Relaxed structures from a DFT study of Zn on Ga's site at the As core of the 30° Shockley partial in GaAs (F-43m)

They can include metastable forms and reference structures, such as a clean host or a free molecule. Learned potentials proposed many of the starting structures, and made any amorphous part.

The defect in the dipole's cell (As288Ga287Zn, charge -1), relaxed in r2SCAN:
576
Lattice="21.4436 -19.6645 0.9696 20.3312 19.6645 -0.8532 0 0 16.0337" pbc="T T T"
As 12.494 9.409 -0.364
Ga 28.723 10.227 -0.284
As 17.19 6.126 -0.189
As 24.15 6.121 -0.154
Ga 19.509 6.936 -0.154
Ga 26.456 6.936 -0.206
As 19.487 9.391 -0.165
As 26.427 9.387 -0.208
Ga 14.829 10.216 -0.236
Ga 21.803 10.205 -0.157
As 14.856 12.677 -0.207
Ga 24.214 3.669 -0.101
As 21.805 12.66 -0.12
Ga 17.188 13.488 -0.132
Ga 24.115 13.477 -0.146
As 24.138 15.93 -0.069
As 17.253 15.944 -0.045
Ga 19.585 16.778 -0.017
As 12.947 -0.469 0.117
Ga 15.18 0.389 0.061
Ga 26.86 -2.857 0.233
Ga 12.998 -2.895 0.302
As 31.644 -3.583 0.392
Ga 10.731 -6.292 0.474
Ga 31.624 -6.065 0.492
As 10.764 -3.889 0.484
As 8.394 -7.006 0.6
Ga 6.102 -2.9 0.726
Ga 34.001 -2.806 0.86
As 6.126 -0.429 0.878
Ga 3.897 0.442 0.978
As 41.226 -0.423 1.102
Ga 38.937 0.412 1.161
As 4.222 2.885 1.206
As 34.164 -0.364 1.279
Ga 6.59 3.681 1.262
As 6.64 6.142 1.368
Ga 34.49 3.749 1.505
As 34.527 6.191 1.535
Ga 8.985 6.931 1.55
Ga 11.329 10.255 1.613
As 11.423 2.794 1.662
As 32.19 2.996 1.673
As 13.685 6.124 1.713
Ga 29.908 6.997 1.672
As 29.892 9.435 1.696
As 9.578 -0.625 1.781
Ga 13.734 3.662 1.779
Ga 27.678 3.678 1.848
As 27.621 6.134 1.789
Ga 16.011 6.94 1.799
As 15.999 9.399 1.781
As 22.961 9.387 1.843
Ga 18.324 10.211 1.837
Ga 25.27 10.201 1.805
As 25.264 12.652 1.839
As 18.427 2.854 1.901
As 25.381 2.855 1.907
Ga 20.737 3.668 1.914
As 20.677 6.121 1.858
Ga 22.989 6.934 1.851
As 18.34 12.668 1.875
Ga 20.66 13.486 1.895
As 23.219 -0.421 2.043
As 30.043 -0.407 1.952
Ga 25.518 0.402 2.005
As 20.711 15.942 1.98
Ga 23.027 16.774 1.963
As 16.284 -0.418 2.112
Ga 11.781 0.373 2.056
Ga 18.575 0.404 2.068
As 18.732 -16.789 2.209
Ga 21.044 -15.958 2.176
As 21.043 -3.686 2.186
Ga 16.408 -2.869 2.218
Ga 23.354 -2.871 2.188
As 21.109 -13.503 2.25
Ga 16.5 -12.668 2.311
Ga 23.43 -12.686 2.26
As 16.503 -10.22 2.333
As 23.452 -10.228 2.287
Ga 18.812 -9.405 2.289
Ga 25.777 -9.415 2.33
As 18.79 -6.954 2.271
As 25.769 -6.957 2.303
Ga 21.101 -6.138 2.254
As 14.121 -3.716 2.311
As 28.052 -3.677 2.281
Ga 30.373 -2.819 2.318
Ga 14.16 -6.161 2.355
Ga 28.094 -6.133 2.375
Ga 9.562 -3.008 2.416
Ga 32.17 0.656 2.375
As 30.449 -10.255 2.481
Ga 11.877 -9.438 2.468
As 11.863 -6.998 2.498
As 32.794 -6.932 2.533
Ga 7.236 -6.199 2.619
As 7.254 -3.758 2.676
Ga 35.136 -6.149 2.755
As 35.192 -3.691 2.842
Ga 7.499 0.404 2.756
Ga 37.548 -2.889 2.938
As 2.827 -0.425 2.986
Ga 0.547 0.42 3.042
As 37.791 -0.435 3.148
Ga 35.509 0.368 3.244
As 7.797 2.824 3.26
As 35.617 2.857 3.46
Ga 10.178 3.577 3.591
As 10.164 6.068 3.587
Ga 33.38 6.991 3.561
As 12.494 9.404 3.645
Ga 31.083 3.848 3.689
As 31.05 6.262 3.679
Ga 12.492 6.927 3.691
Ga 28.738 10.225 3.721
As 14.923 2.849 3.834
As 28.841 2.862 3.839
As 17.187 6.122 3.82
Ga 26.464 6.948 3.799
As 19.489 9.392 3.843
As 26.433 9.399 3.799
Ga 14.826 10.219 3.773
As 14.847 12.683 3.804
As 21.915 2.852 3.928
Ga 17.247 3.665 3.887
Ga 24.216 3.67 3.905
As 24.158 6.124 3.852
Ga 19.508 6.935 3.855
Ga 21.807 10.209 3.851
As 21.818 12.666 3.887
Ga 17.179 13.488 3.882
Ga 24.132 13.487 3.861
As 24.184 15.946 3.935
Ga 22.062 0.401 4.039
Ga 28.913 0.381 3.976
As 17.235 15.944 3.975
Ga 19.564 16.775 3.998
As 19.771 -0.419 4.061
As 26.628 -0.421 4.053
Ga 15.055 0.402 4.081
As 22.185 -16.783 4.175
Ga 17.58 -15.964 4.231
Ga 24.516 -15.954 4.185
As 17.581 -3.693 4.216
As 24.532 -3.692 4.216
Ga 19.88 -2.871 4.183
Ga 26.848 -2.865 4.249
As 12.732 -0.44 4.194
As 17.641 -13.505 4.298
As 24.586 -13.498 4.269
Ga 19.952 -12.684 4.263
Ga 26.921 -12.687 4.33
As 19.967 -10.228 4.29
As 26.952 -10.224 4.349
Ga 22.284 -9.411 4.288
As 15.332 -6.97 4.342
As 22.267 -6.957 4.268
Ga 17.633 -6.143 4.278
Ga 24.587 -6.145 4.292
Ga 12.945 -2.886 4.3
As 13.051 -10.24 4.439
Ga 15.352 -9.414 4.352
As 29.299 -6.931 4.406
As 31.66 -3.581 4.397
Ga 29.287 -9.405 4.457
Ga 10.675 -6.14 4.492
Ga 31.63 -6.064 4.498
As 10.64 -3.665 4.508
As 8.386 -6.993 4.608
Ga 6.175 -2.902 4.727
As 6.415 -0.438 4.828
Ga 34.041 -2.843 4.853
Ga 4.092 0.415 4.945
Ga 32.256 0.651 4.859
As 41.152 -0.425 5.135
Ga 38.866 0.415 5.205
As 4.252 2.874 5.204
As 34.38 -0.43 5.275
Ga 6.605 3.674 5.261
As 6.65 6.138 5.365
Ga 34.511 3.754 5.485
As 34.536 6.194 5.544
As 32.228 2.976 5.637
Ga 8.992 6.927 5.553
Ga 11.329 10.256 5.621
As 11.384 2.784 5.707
As 13.676 6.111 5.728
Ga 29.903 7.007 5.71
As 29.891 9.443 5.716
Ga 13.723 3.644 5.807
Ga 27.669 3.684 5.826
As 27.617 6.139 5.798
Ga 16.007 6.932 5.809
As 15.997 9.393 5.787
Ga 18.324 10.206 5.844
Ga 25.27 10.198 5.815
As 30.243 -0.349 5.945
As 18.437 2.855 5.91
As 25.374 2.856 5.916
Ga 20.746 3.668 5.922
As 20.68 6.122 5.865
Ga 22.992 6.934 5.856
As 22.961 9.386 5.851
As 25.26 12.647 5.853
As 18.344 12.664 5.879
Ga 20.664 13.486 5.899
Ga 18.594 0.405 6.036
Ga 25.483 0.402 6.044
As 20.72 15.943 5.977
Ga 23.038 16.781 5.957
As 16.305 -0.423 6.055
As 23.196 -0.423 6.072
As 18.717 -16.786 6.222
Ga 21.034 -15.956 6.189
As 21.042 -3.688 6.202
Ga 16.412 -2.874 6.208
Ga 23.352 -2.874 6.201
As 21.103 -13.5 6.261
Ga 16.506 -12.668 6.318
Ga 23.424 -12.677 6.271
As 16.507 -10.221 6.348
As 23.452 -10.221 6.296
Ga 18.814 -9.405 6.301
Ga 25.779 -9.407 6.341
As 18.79 -6.954 6.286
As 25.777 -6.947 6.312
Ga 14.165 -6.162 6.346
Ga 21.101 -6.14 6.267
As 14.122 -3.712 6.285
As 28.075 -3.656 6.285
Ga 30.401 -2.782 6.316
Ga 11.633 0.381 6.263
Ga 11.879 -9.442 6.443
As 11.867 -7.003 6.441
Ga 28.105 -6.118 6.381
As 30.452 -10.259 6.486
As 32.79 -6.931 6.543
Ga 7.232 -6.211 6.638
Ga 9.53 -3.007 6.634
As 7.229 -3.772 6.722
Ga 35.131 -6.147 6.775
As 35.176 -3.687 6.878
As 2.874 -0.416 6.922
Ga 37.527 -2.877 6.959
Ga 0.585 0.421 6.996
Ga 7.356 0.434 6.957
As 37.706 -0.418 7.204
As 9.523 -0.614 7.261
Ga 35.412 0.445 7.335
As 7.764 2.855 7.291
As 35.601 2.903 7.481
Ga 10.161 3.599 7.635
As 10.156 6.083 7.601
Ga 33.372 6.997 7.568
Ga 31.085 3.73 7.674
As 31.07 6.182 7.678
Ga 12.49 6.932 7.704
As 12.495 9.408 7.652
Ga 28.725 10.227 7.732
As 14.947 2.85 7.846
As 28.813 2.886 7.838
As 17.194 6.131 7.829
Ga 26.457 6.937 7.811
As 26.428 9.389 7.809
Ga 14.83 10.215 7.781
As 14.856 12.677 7.809
Ga 29 0.442 7.91
As 21.912 2.85 7.941
Ga 17.257 3.678 7.894
Ga 24.216 3.669 7.916
As 24.151 6.122 7.863
Ga 19.514 6.94 7.863
As 19.489 9.394 7.852
Ga 21.806 10.207 7.86
As 21.808 12.662 7.897
Ga 17.188 13.488 7.885
Ga 24.118 13.479 7.871
As 24.143 15.933 7.947
As 26.7 -0.409 8.031
As 17.253 15.944 7.971
Ga 19.585 16.778 8
As 12.971 -0.456 8.147
As 19.728 -0.417 8.076
Ga 15.216 0.409 8.065
Ga 22.026 0.398 8.057
As 22.196 -16.783 8.174
Ga 17.58 -15.958 8.248
Ga 24.527 -15.956 8.185
As 17.563 -3.687 8.226
As 24.542 -3.684 8.223
Ga 19.866 -2.868 8.191
As 17.641 -13.502 8.311
As 24.591 -13.5 8.268
Ga 19.952 -12.682 8.275
Ga 26.926 -12.696 8.333
As 19.971 -10.226 8.301
Ga 22.287 -9.409 8.298
As 22.273 -6.954 8.277
Ga 17.621 -6.139 8.288
Ga 24.593 -6.139 8.3
Ga 12.994 -2.916 8.306
Ga 26.861 -2.857 8.251
As 13.029 -10.219 8.449
As 26.953 -10.23 8.355
Ga 15.34 -9.412 8.359
As 15.315 -6.963 8.351
As 29.295 -6.932 8.413
As 31.644 -3.582 8.409
Ga 29.286 -9.407 8.461
Ga 10.735 -6.299 8.493
Ga 31.624 -6.064 8.508
As 10.761 -3.892 8.505
As 8.396 -7.005 8.618
Ga 6.108 -2.898 8.746
Ga 34 -2.805 8.877
As 6.151 -0.424 8.89
Ga 3.912 0.442 8.991
As 41.226 -0.423 9.119
Ga 38.937 0.412 9.178
As 4.226 2.886 9.223
As 34.163 -0.363 9.296
Ga 6.593 3.685 9.292
As 6.641 6.146 9.384
Ga 34.489 3.749 9.522
As 34.527 6.191 9.553
Ga 8.986 6.939 9.567
Ga 11.33 10.258 9.63
As 11.426 2.804 9.701
As 32.19 2.996 9.691
As 13.688 6.129 9.734
Ga 29.909 6.999 9.689
As 29.893 9.437 9.713
As 9.6 -0.616 9.788
Ga 13.74 3.668 9.812
As 27.622 6.135 9.806
Ga 16.014 6.944 9.819
As 16.001 9.402 9.799
Ga 25.272 10.203 9.823
As 18.43 2.856 9.924
As 25.381 2.856 9.924
Ga 20.741 3.669 9.933
Ga 27.678 3.679 9.865
As 20.679 6.123 9.876
Ga 22.991 6.936 9.868
As 22.962 9.389 9.86
Ga 18.326 10.213 9.854
As 18.341 12.67 9.891
As 25.266 12.654 9.856
Ga 20.661 13.487 9.912
As 30.043 -0.407 9.969
Ga 25.518 0.403 10.023
As 20.713 15.943 9.996
Ga 23.03 16.775 9.981
As 16.284 -0.414 10.125
As 23.218 -0.42 10.062
Ga 11.801 0.384 10.103
Ga 18.575 0.406 10.079
As 18.732 -16.789 10.226
Ga 21.045 -15.958 10.194
As 21.043 -3.685 10.205
Ga 16.407 -2.866 10.229
Ga 23.354 -2.871 10.206
As 21.109 -13.503 10.268
Ga 16.5 -12.668 10.329
Ga 23.43 -12.685 10.278
As 23.452 -10.228 10.305
Ga 18.812 -9.404 10.307
Ga 25.777 -9.415 10.348
As 18.79 -6.953 10.29
As 25.769 -6.957 10.321
Ga 21.101 -6.138 10.272
As 14.119 -3.709 10.324
As 28.052 -3.677 10.298
Ga 30.373 -2.819 10.335
As 16.504 -10.219 10.352
Ga 14.159 -6.156 10.367
Ga 28.094 -6.133 10.391
Ga 9.567 -3.001 10.443
Ga 32.17 0.656 10.392
As 30.449 -10.25 10.493
Ga 11.877 -9.433 10.487
As 11.862 -6.992 10.521
As 32.794 -6.93 10.548
Ga 7.238 -6.196 10.638
As 7.258 -3.754 10.695
Ga 35.136 -6.148 10.772
Ga 7.512 0.418 10.778
As 35.192 -3.69 10.859
Ga 37.548 -2.889 10.954
As 2.837 -0.424 10.999
Ga 0.554 0.42 11.056
As 37.791 -0.435 11.164
Ga 35.508 0.368 11.261
As 7.813 2.836 11.279
As 35.617 2.857 11.477
Ga 10.198 3.602 11.646
As 10.163 6.087 11.596
Ga 33.379 6.993 11.578
Ga 31.083 3.849 11.706
As 31.051 6.263 11.696
Ga 12.492 6.936 11.712
As 12.496 9.412 11.661
Ga 28.738 10.23 11.738
As 17.188 6.124 11.839
Ga 26.464 6.949 11.816
As 26.434 9.4 11.816
Ga 14.827 10.223 11.791
As 14.848 12.686 11.821
As 14.921 2.85 11.859
As 21.914 2.853 11.947
As 28.841 2.862 11.857
Ga 17.24 3.667 11.907
Ga 24.216 3.67 11.923
As 24.159 6.124 11.87
Ga 19.508 6.937 11.872
As 19.49 9.393 11.86
Ga 21.807 10.21 11.868
As 21.818 12.667 11.903
Ga 17.181 13.49 11.899
Ga 24.133 13.488 11.878
Ga 28.913 0.381 11.994
As 17.236 15.945 11.992
As 24.185 15.946 11.952
Ga 19.565 16.775 12.014
As 19.763 -0.417 12.078
As 26.627 -0.421 12.071
Ga 15.034 0.395 12.089
Ga 22.056 0.401 12.056
As 22.187 -16.783 12.191
Ga 17.58 -15.963 12.248
Ga 24.518 -15.954 12.204
As 17.575 -3.688 12.233
As 24.531 -3.692 12.234
Ga 19.874 -2.868 12.199
As 12.732 -0.414 12.225
As 17.641 -13.505 12.315
As 24.588 -13.498 12.285
Ga 19.952 -12.683 12.281
As 19.967 -10.227 12.308
Ga 22.284 -9.411 12.305
As 22.266 -6.956 12.286
Ga 17.63 -6.138 12.294
Ga 24.587 -6.145 12.309
Ga 26.848 -2.865 12.267
Ga 12.946 -2.844 12.305
Ga 26.923 -12.687 12.35
As 26.953 -10.224 12.366
Ga 15.35 -9.408 12.368
As 15.328 -6.962 12.358
As 29.299 -6.93 12.422
As 31.661 -3.58 12.414
As 13.05 -10.238 12.456
Ga 29.287 -9.404 12.473
Ga 10.673 -6.117 12.513
Ga 31.63 -6.064 12.515
As 10.642 -3.641 12.541
As 8.389 -6.988 12.626
Ga 6.175 -2.899 12.748
As 6.422 -0.438 12.846
Ga 34.041 -2.843 12.87
Ga 32.256 0.651 12.876
Ga 4.1 0.415 12.961
As 41.155 -0.424 13.148
Ga 38.868 0.415 13.22
As 4.253 2.873 13.22
As 34.38 -0.43 13.291
Ga 6.608 3.667 13.283
As 6.653 6.134 13.382
Ga 34.511 3.754 13.501
As 34.536 6.194 13.561
Ga 8.994 6.931 13.57
Ga 11.329 10.258 13.638
As 11.37 2.766 13.698
As 32.228 2.976 13.654
As 13.678 6.116 13.743
Ga 29.903 7.008 13.727
As 29.89 9.444 13.733
Ga 13.677 3.646 13.813
Ga 27.669 3.684 13.843
As 27.617 6.139 13.815
Ga 16.004 6.937 13.826
As 15.999 9.397 13.804
Ga 25.268 10.197 13.832
As 18.431 2.854 13.927
As 25.374 2.855 13.933
Ga 20.74 3.667 13.94
As 20.679 6.12 13.882
Ga 22.99 6.932 13.873
As 22.959 9.385 13.868
Ga 18.324 10.208 13.861
As 25.258 12.645 13.87
As 18.344 12.665 13.896
Ga 20.664 13.487 13.915
As 30.243 -0.35 13.962
As 20.72 15.943 13.994
Ga 23.037 16.781 13.974
As 16.29 -0.418 14.075
As 23.192 -0.423 14.088
Ga 18.578 0.403 14.055
Ga 25.48 0.402 14.061
As 18.718 -16.786 14.238
Ga 21.035 -15.956 14.205
As 21.038 -3.687 14.219
Ga 16.399 -2.867 14.224
Ga 23.349 -2.873 14.218
As 21.104 -13.5 14.278
Ga 16.506 -12.665 14.335
Ga 23.426 -12.678 14.288
As 23.453 -10.221 14.313
Ga 18.813 -9.403 14.318
As 18.787 -6.952 14.303
As 25.777 -6.948 14.328
Ga 21.098 -6.139 14.284
As 14.11 -3.7 14.3
As 28.076 -3.657 14.302
Ga 30.402 -2.782 14.333
Zn 11.617 0.386 14.279
As 16.505 -10.217 14.364
Ga 25.78 -9.407 14.358
Ga 14.16 -6.147 14.361
Ga 28.105 -6.119 14.398
As 30.452 -10.255 14.503
Ga 11.877 -9.436 14.459
As 11.865 -6.997 14.457
As 32.791 -6.929 14.56
Ga 7.228 -6.21 14.656
As 7.228 -3.775 14.741
Ga 9.515 -2.963 14.672
Ga 35.131 -6.146 14.792
As 35.177 -3.686 14.895
As 2.873 -0.417 14.936
Ga 37.528 -2.877 14.976
Ga 0.585 0.42 15.011
Ga 7.365 0.403 14.991
As 37.708 -0.417 15.22
As 9.534 -0.587 15.303
As 7.76 2.839 15.307
Ga 35.413 0.445 15.351
As 35.601 2.903 15.497
Ga 10.161 3.599 15.606
As 10.152 6.084 15.618
Ga 33.372 6.997 15.584
Ga 31.085 3.73 15.691
As 31.07 6.182 15.694
Ga 12.486 6.932 15.715
As 14.93 2.837 15.848
Ga 28.999 0.441 15.927
As 28.813 2.886 15.854
Ga 17.238 3.67 15.906
As 26.7 -0.409 16.046
As 21.91 2.85 15.957
As 19.721 -0.416 16.094
Ga 22.021 0.397 16.074
As 22.195 -16.784 16.19
Ga 24.526 -15.957 16.2
As 17.558 -3.685 16.242
As 24.541 -3.684 16.239
Ga 19.861 -2.867 16.208
Ga 17.581 -15.958 16.264
As 17.641 -13.501 16.326
As 24.592 -13.501 16.284
Ga 19.952 -12.682 16.291
Ga 26.929 -12.698 16.349
As 19.971 -10.226 16.316
Ga 22.287 -9.409 16.314
As 22.273 -6.954 16.293
Ga 17.617 -6.136 16.305
Ga 24.593 -6.139 16.316
As 26.954 -10.232 16.372
Ga 15.338 -9.407 16.376
As 15.312 -6.958 16.366
As 29.295 -6.934 16.432
As 13.029 -10.218 16.463
Ga 29.287 -9.409 16.48
